Relaxed crystal structures

ZrSn3O8 (Pmmm), relaxed in r2SCAN:
{"group": "Pmmm", "cell": {"a": 6.802, "b": 6.767, "c": 3.209}, "sites": [["Zr", "1a", 0, 0, 0], ["Sn", "1f", 0.5, 0.5, 0], ["Sn", "1d", 0.5, 0, 0.5], ["Sn", "1g", 0, 0.5, 0.5], ["O", "2i", 0.3081, 0, 0], ["O", "2k", 0.1945, 0.5, 0], ["O", "2n", 0, 0.1968, 0.5], ["O", "2p", 0.5, 0.3061, 0.5]]}
